Relaxed structures from a DFT study of Ti at the coincidence interface of Ru(0001) with O-terminated α-quartz SiO2(0001)

They can include metastable forms and reference structures, such as a clean host or a free molecule. Learned potentials proposed many of the starting structures, and made any amorphous part.

A periodic cell (O48Ru91Si20Ti), relaxed in r2SCAN with the first 25 atoms held:
160
Lattice="9.4652 2.342 0 -6.7608 7.0261 0 0.3336 -0.0335 25.4261" pbc="T T T"
Si 2.09 1.326 21.896
Si 6.592 3.058 21.914
Si 3.557 6.033 21.892
Si -1.089 5.077 21.99
O 6.552 4.449 22.728
O 3.452 4.636 22.679
O 1.813 2.608 22.83
O -4.709 7.048 22.891
O 6.249 1.89 23.028
O -1.665 6.231 23.013
O 3.222 7.204 22.991
O -0.812 3.856 23.058
Ru -3.401 7.061 24.588
Ru -0.599 7.055 24.646
Ru 7.449 2.318 24.739
Ru -0.624 2.4 24.715
Ru 2.076 2.408 24.726
Ru 4.856 2.367 24.683
Ru -1.95 4.682 24.677
Ru 0.694 4.678 24.705
Ru 3.458 4.68 24.659
Ru 6.185 4.686 24.655
Ru 2.101 7.044 24.679
Ru -5.979 7.071 24.673
Ru 4.692 7.06 24.674
Ru 1.752 0.839 1.284
Ru -2.329 3.184 1.295
Ru 0.391 3.181 1.319
Ru 3.105 3.186 1.298
Ru 5.796 3.208 1.312
Ru 8.512 3.181 1.29
Ru -3.67 5.543 1.257
Ru -0.972 5.545 1.273
Ru 1.742 5.524 1.272
Ru 4.452 5.53 1.273
Ru -2.31 7.862 1.274
Ru 0.388 7.866 1.321
Ru 3.076 7.877 1.303
Ru 0.377 0.082 3.424
Ru -0.98 2.415 3.431
Ru 1.739 2.416 3.42
Ru 4.431 2.414 3.418
Ru 7.142 2.423 3.432
Ru -2.338 4.764 3.411
Ru 0.381 4.765 3.415
Ru 3.081 4.76 3.423
Ru 5.774 4.77 3.422
Ru -3.674 7.1 3.409
Ru -0.979 7.101 3.424
Ru 1.728 7.09 3.419
Ru 4.439 7.098 3.412
Ru 8.48 3.203 5.549
Ru -0.993 5.545 5.549
Ru 1.717 0.862 5.552
Ru -2.341 3.206 5.556
Ru 0.363 3.207 5.56
Ru 3.067 3.209 5.55
Ru 5.771 3.205 5.559
Ru -3.697 5.546 5.556
Ru 1.714 5.544 5.56
Ru 4.418 5.551 5.55
Ru -2.343 7.885 5.559
Ru 0.364 7.889 5.555
Ru 3.07 7.887 5.553
Ru 0.357 0.084 7.683
Ru -1.001 2.43 7.678
Ru 1.693 2.428 7.68
Ru 4.408 2.426 7.679
Ru 7.111 2.426 7.689
Ru -2.353 4.773 7.689
Ru 0.348 4.774 7.682
Ru 3.057 4.786 7.69
Ru 5.752 4.773 7.677
Ru -3.713 7.112 7.668
Ru -1.002 7.121 7.684
Ru 1.703 7.117 7.674
Ru 4.403 7.106 7.688
Ru 1.698 0.872 9.818
Ru -2.358 3.193 9.796
Ru 0.314 3.21 9.816
Ru 3.036 3.236 9.784
Ru 5.752 3.211 9.812
Ru 8.459 3.224 9.806
Ru -3.728 5.559 9.822
Ru -1.012 5.577 9.806
Ru 1.685 5.582 9.825
Ru 4.395 5.565 9.842
Ru -2.391 7.892 9.813
Ru 0.344 7.898 9.822
Ru 3.043 7.875 9.83
Ru 0.289 0.056 11.814
Ru 1.69 2.469 11.82
Ru 4.34 2.503 11.786
Ru 7.129 2.461 11.841
Ru -2.403 4.715 11.828
Ru 0.377 4.736 11.849
Ru 2.978 4.781 11.85
Ru 5.767 4.766 11.826
Ru -1.003 2.408 11.889
Ru -3.758 7.088 11.855
Ru 1.636 7.117 11.891
Ru 4.414 7.157 11.917
Ru -1.073 7.293 11.888
O 1.65 4.207 13.598
O 3.974 2.906 13.703
O 2.267 9.111 13.654
O -2.438 4.275 13.821
O -0.824 2.296 13.876
O -4.67 5.585 13.901
Ti -1.178 5.79 13.888
O 0.713 6.585 13.879
O -1.755 7.547 13.955
Si -0.228 1.011 14.645
Si 4.685 1.941 14.741
Si 1.343 5.34 14.704
Si -3.657 4.751 14.802
O 1.314 1.314 15.102
O 6.063 2.632 15.211
O -0.083 4.974 15.539
O 2.498 5.794 15.67
O 5.128 5.94 15.71
O -2.582 5.569 15.808
O 3.771 1.586 16.019
O 8.51 2.963 16.056
Si 2.202 1.548 16.423
Si 7.021 2.578 16.505
Si 3.784 5.971 16.619
Si -1.305 4.961 16.663
O 1.837 2.968 17.127
O -1.509 3.457 17.126
O 0.12 8.117 17.122
O 3.679 7.366 17.39
O -4.759 7.419 17.513
O 6.558 3.629 17.642
O 3.731 4.739 17.637
O -1.11 5.959 17.878
Si -2.204 2.576 18.303
Si 2.505 3.893 18.275
Si -5.423 6.244 18.378
Si -0.627 7.422 18.371
O 1.312 4.83 18.841
O 4.873 1.219 18.911
O 6.128 5.811 19.001
O 2.651 9.066 19.052
O -1.058 2.137 19.342
O 3.146 3.085 19.49
O -4.327 5.814 19.487
O 0.427 7.204 19.562
Si -0.408 0.871 20.112
Si 4.303 2.154 20.102
Si 1.177 5.876 20.076
Si -3.562 4.565 20.17
O 2.662 6.219 20.561
O 0.996 1.326 20.725
O 5.514 3.027 20.704
O -2.106 4.943 20.754
O 3.579 1.286 21.241
O 8.044 2.725 21.262
O 0.363 5.327 21.343
O 5.058 6.317 21.379

A periodic cell (O48Ru90Si20Ti), relaxed in r2SCAN with the first 25 atoms held:
159
Lattice="9.4652 2.342 0 -6.7608 7.0261 0 0.3336 -0.0335 25.4261" pbc="T T T"
Si 2.09 1.326 21.896
Si 6.592 3.058 21.914
Si 3.557 6.033 21.892
Si -1.089 5.077 21.99
O 6.552 4.449 22.728
O 3.452 4.636 22.679
O 1.813 2.608 22.83
O -4.709 7.048 22.891
O 6.249 1.89 23.028
O -1.665 6.231 23.013
O 3.222 7.204 22.991
O -0.812 3.856 23.058
Ru -3.401 7.061 24.588
Ru -0.599 7.055 24.646
Ru 7.449 2.318 24.739
Ru -0.624 2.4 24.715
Ru 2.076 2.408 24.726
Ru 4.856 2.367 24.683
Ru -1.95 4.682 24.677
Ru 0.694 4.678 24.705
Ru 3.458 4.68 24.659
Ru 6.185 4.686 24.655
Ru 2.101 7.044 24.679
Ru -5.979 7.071 24.673
Ru 4.692 7.06 24.674
Ru 1.755 0.84 1.29
Ru -2.325 3.185 1.298
Ru 0.394 3.182 1.321
Ru 3.11 3.186 1.304
Ru 5.8 3.209 1.317
Ru 8.515 3.184 1.294
Ru -3.668 5.546 1.263
Ru -0.968 5.546 1.286
Ru 1.746 5.526 1.279
Ru 4.454 5.531 1.28
Ru -2.308 7.864 1.278
Ru 0.392 7.869 1.327
Ru 3.08 7.878 1.31
Ru 0.388 0.087 3.431
Ru 1.745 2.416 3.428
Ru 4.438 2.419 3.433
Ru 7.151 2.43 3.441
Ru -2.329 4.766 3.416
Ru 0.39 4.768 3.421
Ru 3.09 4.761 3.436
Ru 5.784 4.769 3.43
Ru -3.667 7.106 3.429
Ru -0.971 7.106 3.432
Ru 1.735 7.097 3.432
Ru 4.447 7.102 3.424
Ru -0.971 2.419 3.46
Ru 1.735 0.87 5.591
Ru -2.33 3.213 5.564
Ru 0.379 3.213 5.57
Ru 3.087 3.212 5.571
Ru 5.782 3.21 5.596
Ru 8.492 3.209 5.568
Ru -3.684 5.559 5.566
Ru -0.975 5.554 5.581
Ru 1.731 5.552 5.57
Ru 4.431 5.556 5.567
Ru -2.327 7.894 5.571
Ru 0.373 7.892 5.566
Ru 3.084 7.894 5.576
Ru 0.38 0.107 7.693
Ru -0.984 2.442 7.71
Ru 1.719 2.435 7.705
Ru 4.43 2.428 7.735
Ru 7.133 2.441 7.706
Ru -2.332 4.783 7.691
Ru 0.364 4.78 7.695
Ru 3.083 4.779 7.719
Ru 5.772 4.771 7.692
Ru -3.676 7.138 7.723
Ru -0.992 7.136 7.715
Ru 1.717 7.132 7.706
Ru 4.426 7.115 7.702
Ru -2.334 3.201 9.798
Ru 0.325 3.188 9.826
Ru 8.475 3.27 9.823
Ru -3.704 5.595 9.822
Ru -0.985 5.594 9.835
Ru 1.739 5.568 9.812
Ru 4.411 5.561 9.845
Ru 0.346 7.902 9.843
Ru 3.064 7.901 9.801
Ru 1.742 0.884 9.867
Ru 3.083 3.236 9.852
Ru 5.775 3.213 9.882
Ru -2.346 7.9 9.911
Ru 0.323 0.087 11.814
Ru -2.324 4.755 11.797
Ru 0.391 4.756 11.804
Ru 1.673 7.14 11.84
Ru 4.425 7.184 11.837
Ru 1.677 2.446 11.865
Ru 7.21 2.497 11.893
Ru 2.976 4.767 11.911
Ru 5.761 4.819 11.881
Ru 4.403 2.585 11.954
Ru -3.762 7.038 12.028
Ru -0.871 7.083 12.006
Ti -1.129 2.592 12.498
O -2.225 8.023 13.383
O -2.772 3.541 13.515
O 8.989 2.18 13.639
O 1.543 4.495 13.559
O -4.429 5.593 13.685
O 0.513 6.9 13.657
O 4.049 3.403 13.826
O -0.571 2.377 14.223
Si 4.625 2.14 14.639
Si -3.551 4.553 14.578
Si 1.135 5.71 14.591
Si -0.127 0.929 14.783
O 6.142 2.469 15.087
O 1.44 1.054 15.152
O 2.431 6.312 15.331
O -2.443 5.351 15.433
O 5.013 6.005 15.572
O 0.136 5.14 15.719
O 3.822 1.632 15.94
O 8.551 2.818 16.119
Si 3.62 6.083 16.392
Si 2.3 1.407 16.467
Si 7.006 2.515 16.462
Si -1.265 4.985 16.491
O -1.471 3.492 17.059
O 0.085 8.101 17.144
O 1.765 2.727 17.234
O 3.411 4.714 17.202
O 3.645 7.287 17.447
O 6.523 3.68 17.476
O -4.551 7.224 17.506
O -1.355 6.005 17.737
Si -2.192 2.587 18.19
Si 2.43 3.871 18.165
Si -0.73 7.369 18.323
Si -5.382 6.166 18.389
O 1.263 4.773 18.833
O 4.837 1.247 18.89
O 6.139 5.774 18.964
O 2.711 9.077 19.034
O -1.081 2.085 19.248
O 3.282 3.267 19.381
O 0.323 7.1 19.514
O -4.345 5.753 19.553
Si -0.408 0.875 20.078
Si 4.301 2.225 20.052
Si 1.154 5.836 20.057
Si -3.549 4.494 20.16
O 2.628 6.217 20.571
O 0.968 1.359 20.744
O 5.522 3.037 20.708
O -2.104 4.892 20.764
O 3.542 1.364 21.183
O 8.04 2.734 21.24
O 0.369 5.312 21.36
O 5.062 6.248 21.371

A periodic cell (O48Ru91Si20Ti), relaxed in r2SCAN with the first 25 atoms held:
160
Lattice="9.4652 2.342 0 -6.7608 7.0261 0 0.3336 -0.0335 25.4261" pbc="T T T"
Si 2.09 1.326 21.896
Si 6.592 3.058 21.914
Si 3.557 6.033 21.892
Si -1.089 5.077 21.99
O 6.552 4.449 22.728
O 3.452 4.636 22.679
O 1.813 2.608 22.83
O -4.709 7.048 22.891
O 6.249 1.89 23.028
O -1.665 6.231 23.013
O 3.222 7.204 22.991
O -0.812 3.856 23.058
Ru -3.401 7.061 24.588
Ru -0.599 7.055 24.646
Ru 7.449 2.318 24.739
Ru -0.624 2.4 24.715
Ru 2.076 2.408 24.726
Ru 4.856 2.367 24.683
Ru -1.95 4.682 24.677
Ru 0.694 4.678 24.705
Ru 3.458 4.68 24.659
Ru 6.185 4.686 24.655
Ru 2.101 7.044 24.679
Ru -5.979 7.071 24.673
Ru 4.692 7.06 24.674
Ru 1.752 0.833 1.285
Ru -2.329 3.179 1.296
Ru 0.39 3.176 1.319
Ru 3.106 3.179 1.298
Ru 5.796 3.202 1.311
Ru 8.513 3.176 1.289
Ru -3.672 5.537 1.258
Ru -0.971 5.54 1.281
Ru 1.743 5.52 1.273
Ru 4.452 5.526 1.272
Ru -2.311 7.858 1.272
Ru 0.389 7.864 1.323
Ru 3.075 7.872 1.298
Ru -0.98 2.402 3.434
Ru 1.737 2.402 3.421
Ru 4.429 2.404 3.423
Ru 7.143 2.414 3.431
Ru -2.341 4.749 3.404
Ru 3.082 4.75 3.422
Ru 0.383 4.754 3.416
Ru 5.775 4.759 3.421
Ru -6.383 7.095 3.428
Ru -3.676 7.09 3.412
Ru -0.978 7.091 3.417
Ru 1.73 7.08 3.425
Ru 4.432 7.088 3.424
Ru -0.992 5.528 5.548
Ru -2.343 7.87 5.546
Ru 1.716 0.845 5.573
Ru -2.344 3.189 5.555
Ru 0.362 3.19 5.556
Ru 3.067 3.189 5.551
Ru 5.767 3.188 5.561
Ru 8.477 3.187 5.556
Ru -3.698 5.53 5.551
Ru 1.717 5.527 5.564
Ru 4.417 5.534 5.562
Ru 0.362 7.873 5.557
Ru 3.068 7.87 5.563
Ru 0.354 0.069 7.69
Ru -1.005 2.408 7.689
Ru 1.696 2.407 7.683
Ru 4.404 2.411 7.69
Ru 7.11 2.414 7.681
Ru 3.054 4.748 7.685
Ru 5.754 4.746 7.69
Ru -2.352 4.753 7.678
Ru 0.342 4.752 7.684
Ru -3.716 7.096 7.667
Ru -1.001 7.095 7.67
Ru 1.701 7.094 7.687
Ru 4.401 7.091 7.699
Ru 1.707 0.842 9.847
Ru -2.361 3.189 9.803
Ru 0.316 3.186 9.811
Ru 3.052 3.198 9.821
Ru 5.734 3.179 9.845
Ru 8.448 3.2 9.809
Ru -1.01 5.548 9.811
Ru 1.704 5.527 9.821
Ru 4.379 5.528 9.83
Ru -3.723 5.557 9.804
Ru -2.368 7.867 9.793
Ru 0.333 7.88 9.807
Ru 3.05 7.86 9.825
Ru 0.318 0.09 11.833
Ru 1.658 2.435 11.83
Ru 7.106 2.424 11.828
Ru -2.404 4.735 11.812
Ru 0.347 4.736 11.821
Ru 5.767 4.784 11.833
Ru -1.043 7.14 11.844
Ru -1.035 2.413 11.886
Ru 4.374 2.426 11.93
Ru 2.969 4.735 11.884
Ru -3.698 7.124 11.876
Ru 1.592 7.061 11.857
Ru 4.441 7.071 11.944
O -3.557 3.975 13.448
O -2.178 7.931 13.53
O 1.421 4.391 13.613
O 9.319 2.405 13.82
O 3.966 3.361 13.759
O -1.111 2.468 13.941
O 1.224 7.011 13.963
Ti 3.105 7.687 14.023
Si 4.519 2.135 14.652
Si 1.374 5.555 14.714
Si -0.332 1.379 14.791
O -4.78 5.703 14.922
Si -3.593 4.609 14.953
O 5.99 2.557 15.187
O 1.158 1.772 15.253
O 2.877 5.969 15.332
O -2.173 5.225 15.376
O 3.643 1.682 15.937
O 0.381 5.223 15.927
O 5.374 5.842 16.047
O 8.416 3.02 16.066
Si 2.137 1.527 16.513
Si 6.914 2.632 16.507
Si -1.096 4.998 16.565
Si 3.878 5.881 16.658
O -1.294 3.514 17.163
O 0.09 8.207 17.196
O -4.804 7.157 17.281
O 3.508 4.534 17.408
O 1.749 2.661 17.589
O 6.511 3.76 17.584
O 3.575 7.146 17.594
O -1.344 6.084 17.73
Si -2.151 2.657 18.252
Si -0.765 7.461 18.345
Si 2.419 3.862 18.399
Si -5.458 6.162 18.366
O 4.755 1.327 18.86
O 1.26 4.881 18.867
O 6.167 5.902 18.928
O 2.652 9.095 19.022
O -1.103 2.13 19.354
O -4.338 5.858 19.497
O 0.249 7.179 19.569
O 3.211 3.341 19.682
Si -0.414 0.879 20.108
Si 4.285 2.229 20.124
Si -3.559 4.593 20.143
Si 1.125 5.934 20.097
O 2.604 6.298 20.595
O 0.996 1.337 20.719
O 5.561 3.016 20.687
O -2.113 4.958 20.759
O 3.575 1.31 21.231
O 8.06 2.723 21.279
O 5.041 6.286 21.314
O 0.368 5.337 21.377

A slab (O48Ru90Si20Ti), relaxed in r2SCAN with the first 25 atoms held:
159
Lattice="9.4652 2.342 0 -6.7608 7.0261 0 0 0 37.14" pbc="T T F"
Si 2.09 1.326 15.209
Si 6.592 3.058 15.228
Si 3.557 6.033 15.206
Si -1.089 5.077 15.303
O 6.552 4.449 16.041
O 3.452 4.636 15.992
O 1.813 2.608 16.143
O -4.709 7.048 16.205
O 6.249 1.89 16.342
O -1.665 6.231 16.326
O 3.222 7.204 16.305
O -0.812 3.856 16.372
Ru -3.401 7.061 17.901
Ru -0.624 2.4 18.028
Ru 2.076 2.408 18.04
Ru 4.856 2.367 17.996
Ru -1.95 4.682 17.99
Ru 0.694 4.678 18.018
Ru 3.458 4.68 17.973
Ru 6.185 4.686 17.969
Ru 2.101 7.044 17.993
Ru -5.979 7.071 17.987
Ru -0.599 7.055 17.959
Ru 4.692 7.06 17.988
Ru 7.449 2.318 18.052
O -1.027 1.616 6.497
O 3.571 2.664 6.604
O -4.17 4.88 6.57
O 0.579 6.052 6.557
O -0.006 7.224 7.498
O -1.487 2.712 7.588
O 3.107 3.802 7.647
O -4.781 6 7.559
Si -0.607 1.421 8.046
Si 4.05 2.575 8.148
Si 0.901 6.04 8.142
Si -3.842 4.811 8.15
O 0.893 1.574 8.553
O 5.563 2.832 8.575
O 2.344 6.381 8.73
O -2.417 5.196 8.751
O 8.155 2.678 9.003
O 4.935 6.06 9.123
O 3.425 1.506 9.183
O 0.189 5.003 9.155
Si 6.698 2.536 9.677
Si 1.923 1.337 9.765
Si -1.272 4.865 9.831
Si 3.469 5.969 9.805
O -0.183 8.068 10.275
O -1.435 3.363 10.401
O 3.211 4.478 10.378
O -4.972 6.907 10.443
O 1.647 2.445 10.914
O 6.556 3.587 10.902
O -1.411 5.903 11.07
O 3.397 6.968 11.07
Si 2.36 3.741 11.549
Si -2.2 2.535 11.563
Si -0.808 7.316 11.564
Si -5.544 6.022 11.675
O 1.245 4.707 12.207
O -1.982 8.2 12.215
O 6.136 5.782 12.27
O 2.642 9.064 12.369
O -1.115 2.093 12.669
O 3.359 3.318 12.732
O -4.345 5.784 12.749
O 0.354 7.097 12.67
Si 1.145 5.86 13.341
Si -0.417 0.859 13.433
Si 4.317 2.202 13.369
Si -3.562 4.538 13.433
O 2.601 6.241 13.904
O 0.985 1.334 14.048
O 5.573 2.99 13.99
O -2.129 4.923 14.083
O 3.552 1.375 14.52
O 8.068 2.717 14.624
O 5.039 6.295 14.645
O 0.338 5.393 14.657
Ru -0.609 0.802 20.036
Ru 2.095 0.803 20.027
Ru -1.986 3.145 20.043
Ru 3.447 3.146 20.045
Ru -3.327 5.505 20.006
Ru -0.628 5.507 20.026
Ru 2.084 5.486 20.018
Ru 4.794 5.493 20.021
Ru -1.968 7.827 20.02
Ru 3.419 7.839 20.049
Ru 0.735 3.143 20.062
Ru 6.14 3.169 20.057
Ru 0.732 7.831 20.069
Ru -0.623 2.369 22.186
Ru 2.091 2.372 22.192
Ru 4.784 2.369 22.172
Ru 7.499 2.381 22.186
Ru -1.984 4.719 22.159
Ru 0.74 4.718 22.168
Ru 3.437 4.717 22.177
Ru 6.13 4.724 22.175
Ru 2.083 7.047 22.173
Ru -6.029 7.065 22.179
Ru -3.319 7.059 22.165
Ru -0.623 7.057 22.17
Ru 4.79 7.055 22.166
Ru -0.617 0.812 24.329
Ru 2.088 0.811 24.324
Ru -1.974 3.155 24.319
Ru 0.732 3.155 24.323
Ru 3.437 3.156 24.319
Ru 6.142 3.153 24.324
Ru -3.324 5.497 24.315
Ru -0.622 5.498 24.313
Ru 2.084 5.495 24.329
Ru 4.788 5.502 24.318
Ru -1.972 7.837 24.329
Ru 0.731 7.838 24.322
Ru 3.435 7.835 24.322
Ru -0.62 2.368 26.447
Ru 4.789 2.368 26.446
Ru -1.967 4.715 26.45
Ru 0.736 4.72 26.444
Ru 3.431 4.72 26.449
Ru -6.033 7.063 26.448
Ru -3.317 7.061 26.444
Ru 2.085 2.375 26.471
Ru 7.5 2.374 26.463
Ru 6.137 4.716 26.45
Ru -0.623 7.063 26.458
Ru 2.084 7.053 26.458
Ru 4.788 7.064 26.452
Ru -0.61 0.82 28.606
Ru 2.084 0.826 28.594
Ru 3.429 3.147 28.593
Ru -1.974 3.156 28.581
Ru 0.745 3.151 28.595
Ru 6.148 3.154 28.59
Ru -3.321 5.495 28.582
Ru -0.62 5.504 28.59
Ru 2.086 5.487 28.605
Ru 4.792 5.499 28.58
Ru -1.981 7.844 28.608
Ru 0.733 7.839 28.597
Ru 3.433 7.835 28.591
Ru -0.666 2.378 30.643
Ru 4.831 2.369 30.644
Ru -1.951 4.729 30.631
Ru 6.14 4.692 30.632
Ru 0.72 4.752 30.644
Ru 3.462 4.757 30.644
Ru -6.054 7.027 30.644
Ru -3.302 7.021 30.642
Ru 4.77 7.072 30.632
Ru 7.499 2.394 30.652
Ru 2.104 7.046 30.651
Ru -0.639 7.052 30.652
Ti 2.086 2.376 30.755

A slab (O48Ru90Si20Ti), relaxed in r2SCAN with the first 25 atoms held:
159
Lattice="9.4652 2.342 0 -6.7608 7.0261 0 0 0 37.14" pbc="T T F"
Si 2.09 1.326 15.209
Si 6.592 3.058 15.228
Si 3.557 6.033 15.206
Si -1.089 5.077 15.303
O 6.552 4.449 16.041
O 3.452 4.636 15.992
O 1.813 2.608 16.143
O -4.709 7.048 16.205
O 6.249 1.89 16.342
O -1.665 6.231 16.326
O 3.222 7.204 16.305
O -0.812 3.856 16.372
Ru -3.401 7.061 17.901
Ru -0.624 2.4 18.028
Ru 2.076 2.408 18.04
Ru 4.856 2.367 17.996
Ru -1.95 4.682 17.99
Ru 0.694 4.678 18.018
Ru 3.458 4.68 17.973
Ru 6.185 4.686 17.969
Ru 2.101 7.044 17.993
Ru -5.979 7.071 17.987
Ru -0.599 7.055 17.959
Ru 4.692 7.06 17.988
Ru 7.449 2.318 18.052
O -1.03 1.63 6.496
O 3.568 2.676 6.602
O -4.171 4.883 6.571
O 0.581 6.06 6.558
O 0.004 7.236 7.498
O -1.493 2.72 7.59
O 3.096 3.807 7.648
O -4.775 6.006 7.559
Si -0.613 1.429 8.046
Si 4.044 2.582 8.147
Si 0.906 6.048 8.142
Si -3.838 4.816 8.15
O 0.887 1.578 8.555
O 5.554 2.844 8.578
O -2.41 5.2 8.745
O 2.351 6.387 8.727
O 8.148 2.682 8.996
O 4.939 6.067 9.127
O 3.421 1.507 9.175
O 0.193 5.015 9.158
Si 6.692 2.543 9.676
Si 1.921 1.34 9.764
Si -1.269 4.87 9.83
Si 3.472 5.973 9.805
O -0.189 8.074 10.273
O -1.431 3.367 10.4
O 3.214 4.481 10.377
O -4.972 6.909 10.443
O 1.65 2.448 10.914
O 6.559 3.593 10.902
O -1.414 5.907 11.069
O 3.396 6.971 11.071
Si 2.362 3.745 11.549
Si -2.198 2.541 11.562
Si -0.81 7.32 11.563
Si -5.545 6.026 11.675
O 1.246 4.711 12.204
O -1.984 8.204 12.215
O 6.137 5.79 12.265
O 2.639 9.07 12.365
O -1.116 2.099 12.673
O 3.358 3.322 12.733
O 0.353 7.099 12.668
O -4.349 5.789 12.752
Si 1.144 5.863 13.339
Si -0.418 0.863 13.433
Si 4.316 2.205 13.369
Si -3.563 4.541 13.433
O 2.6 6.242 13.905
O 0.985 1.334 14.048
O 5.573 2.991 13.99
O -2.13 4.924 14.083
O 3.552 1.377 14.52
O 8.068 2.718 14.624
O 5.039 6.293 14.643
O 0.336 5.393 14.654
Ru -0.61 0.802 20.038
Ru 2.095 0.801 20.027
Ru -1.987 3.144 20.04
Ru 3.447 3.147 20.048
Ru -3.328 5.504 20.003
Ru -0.628 5.506 20.025
Ru 2.084 5.487 20.02
Ru 4.795 5.491 20.021
Ru -1.967 7.826 20.018
Ru 3.419 7.838 20.049
Ru 0.735 3.142 20.062
Ru 6.14 3.17 20.056
Ru 0.733 7.83 20.068
Ru -0.624 2.369 22.189
Ru 2.089 2.37 22.182
Ru 4.782 2.37 22.169
Ru 7.498 2.38 22.19
Ru -1.986 4.72 22.157
Ru 0.739 4.721 22.166
Ru 3.438 4.716 22.177
Ru 6.132 4.723 22.184
Ru -6.028 7.064 22.183
Ru -3.317 7.057 22.162
Ru -0.624 7.054 22.167
Ru 2.084 7.05 22.181
Ru 4.792 7.052 22.165
Ru -0.618 0.812 24.346
Ru 2.092 0.813 24.318
Ru -1.977 3.158 24.314
Ru 0.736 3.158 24.317
Ru 3.435 3.156 24.321
Ru 6.133 3.156 24.32
Ru -3.327 5.5 24.313
Ru -0.623 5.493 24.31
Ru 2.086 5.496 24.323
Ru 4.787 5.497 24.321
Ru -1.971 7.836 24.318
Ru 0.731 7.831 24.313
Ru 3.438 7.83 24.318
Ru -0.619 2.38 26.435
Ru 7.487 2.372 26.436
Ru -6.022 7.054 26.435
Ru 2.075 2.369 26.456
Ru 4.791 2.373 26.454
Ru -1.974 4.718 26.453
Ru 0.729 4.715 26.451
Ru 3.437 4.716 26.461
Ru 6.15 4.711 26.453
Ru -3.321 7.059 26.455
Ru -0.619 7.054 26.453
Ru 2.085 7.069 26.454
Ru 4.788 7.061 26.453
Ru 2.101 0.819 28.6
Ru 3.437 3.149 28.591
Ru -1.984 3.166 28.599
Ru 0.751 3.16 28.598
Ru 6.129 3.169 28.598
Ru -3.325 5.5 28.601
Ru -0.621 5.494 28.599
Ru 2.08 5.501 28.59
Ru 4.795 5.499 28.59
Ru -1.967 7.84 28.601
Ru 0.73 7.823 28.599
Ru 3.433 7.822 28.599
Ti -0.619 0.813 28.665
Ru 2.087 2.374 30.637
Ru 4.78 2.384 30.644
Ru -1.98 4.716 30.644
Ru 0.746 4.72 30.644
Ru 3.437 4.718 30.639
Ru 6.142 4.719 30.636
Ru 4.785 7.045 30.645
Ru -3.319 7.069 30.645
Ru -0.614 7.051 30.644
Ru 2.083 7.058 30.635
Ru -0.618 2.388 30.657
Ru 7.482 2.37 30.657
Ru -6.017 7.051 30.658
